Relaxed crystal structures

Hg(IO3)2 (P21), relaxed in r2SCAN+D4:
{"group": "P2_1", "cell": {"a": 5.734, "b": 5.622, "c": 8.961, "beta": 102.82}, "sites": [["Hg", "2a", 0.0783, 0, 0.1726], ["I", "2a", 0.2735, 0.4828, 0.5734], ["I", "2a", 0.4329, 0.5212, 0.1522], ["O", "2a", 0.0348, 0.6896, 0.5813], ["O", "2a", 0.1695, 0.3352, 0.0688], ["O", "2a", 0.2298, 0.3224, 0.7447], ["O", "2a", 0.3086, 0.6704, 0.3006], ["O", "2a", 0.3364, 0.7541, 0.0112], ["O", "2a", 0.4737, 0.1729, 0.3407]]}

Zn(IO3)2 (P21), relaxed in r2SCAN+D4:
{"group": "P2_1", "cell": {"a": 5.484, "b": 5.026, "c": 9.432, "beta": 90.51}, "sites": [["Zn", "2a", 0.7679, 0.075, 0.7552], ["I", "2a", 0.7326, -0.0015, 0.0993], ["I", "2a", 0.2621, 0.0123, 0.5685], ["O", "2a", 0.8491, 0.8621, 0.9342], ["O", "2a", 0.908, 0.7944, 0.2232], ["O", "2a", 0.4473, 0.8129, 0.1045], ["O", "2a", 0.3381, 0.7976, 0.4198], ["O", "2a", 0.4688, 0.8525, 0.6955], ["O", "2a", 0.9869, 0.8388, 0.6248]]}

I2O5 (Cc), relaxed in r2SCAN+D4:
{"group": "Cc", "cell": {"a": 15.549, "b": 6.758, "c": 5.704, "beta": 130.54}, "sites": [["I", "4a", 0.1448, 0.2572, 0.1706], ["I", "4a", 0.9284, 0.3283, 0.366], ["O", "4a", -0.019, 0.2235, -0.2521], ["O", "4a", 0.1001, 0.5155, 0.7326], ["O", "4a", 0.8565, 0.4658, 0.8748], ["O", "4a", 0.1088, -0.0858, 0.8282], ["O", "4a", 0.8034, 0.1636, 1.1286]]}

I2O5 (P21), relaxed in r2SCAN+D4:
{"group": "P2_1", "cell": {"a": 9.012, "b": 4.713, "c": 5.895, "beta": 119.86}, "sites": [["I", "2a", 0.814, 0.171, 0.9586], ["I", "2a", 0.3626, 0.1941, 0.6915], ["O", "2a", 0.5777, 0.0538, 0.714], ["O", "2a", 0.8448, 0.9756, 0.2403], ["O", "2a", 0.4004, 1.025, 0.9909], ["O", "2a", 0.8904, 0.9072, 0.8208], ["O", "2a", 0.243, 0.9136, 0.4759]]}

I2O5 (C2), relaxed in r2SCAN+D4:
{"group": "C2", "cell": {"a": 8.838, "b": 3.96, "c": 6.218, "beta": 109.38}, "sites": [["I", "4c", 0.1777, 0.174, 0.2394], ["O", "2a", 0, -0.0463, 0], ["O", "4c", 0.3298, -0.0689, 0.183], ["O", "4c", 0.1346, 0.8845, 0.44]]}

I2O5 (P21), relaxed in r2SCAN+D4:
{"group": "P2_1", "cell": {"a": 7.44, "b": 4.912, "c": 7.437, "beta": 57.69}, "sites": [["I", "2a", 0.8409, 0.116, 0.2151], ["I", "2a", 0.2562, 0.2476, 0.3632], ["O", "2a", 0.5135, 0.1341, 0.1599], ["O", "2a", 0.6298, 0.9302, 0.4799], ["O", "2a", 0.8696, 0.8298, 1.0448], ["O", "2a", 0.1588, -0.0412, 0.5377], ["O", "2a", 0.0474, -0.0045, 0.2576]]}

Cu(IO3)2 (P21), relaxed in r2SCAN+D4:
{"group": "P2_1", "cell": {"a": 5.579, "b": 4.989, "c": 9.292, "beta": 96.63}, "sites": [["Cu", "2a", 0.7802, 0.075, 0.7545], ["I", "2a", 0.7426, 0.9991, 0.0976], ["I", "2a", 0.2656, -0.0142, 0.569], ["O", "2a", 0.8571, 0.8738, 0.9333], ["O", "2a", 0.9084, 0.7569, 0.2228], ["O", "2a", 0.4553, 0.8285, 0.0881], ["O", "2a", 0.3464, 0.7755, 0.4192], ["O", "2a", 0.4972, 0.8457, 0.7054], ["O", "2a", 1.02, 0.7831, 0.6201]]}

I2O5 (Fdd2), relaxed in r2SCAN+D4:
{"group": "Fdd2", "cell": {"a": 24.644, "b": 6.908, "c": 5.319}, "sites": [["I", "16b", 0.0634, 0.1342, 0.212], ["O", "8a", 0, 0, 0.0744], ["O", "16b", 0.0524, 0.3258, 0.9959], ["O", "16b", 0.1001, -0.041, 1.0118]]}

I2O5 (Pc), relaxed in r2SCAN:
{"group": "Pc", "cell": {"a": 6.805, "b": 6.051, "c": 6.518, "beta": 58.27}, "sites": [["I", "2a", 0.243, 0.213, 0.116], ["I", "2a", 0.6886, 0.362, 0.2383], ["O", "2a", -0.0601, 0.1606, 0.1173], ["O", "2a", 0.3394, 0.4105, 0.8717], ["O", "2a", 0.3341, 0.9555, 0.9635], ["O", "2a", 0.8484, 0.5827, 0.0365], ["O", "2a", 0.5943, 0.2499, 0.0383]]}
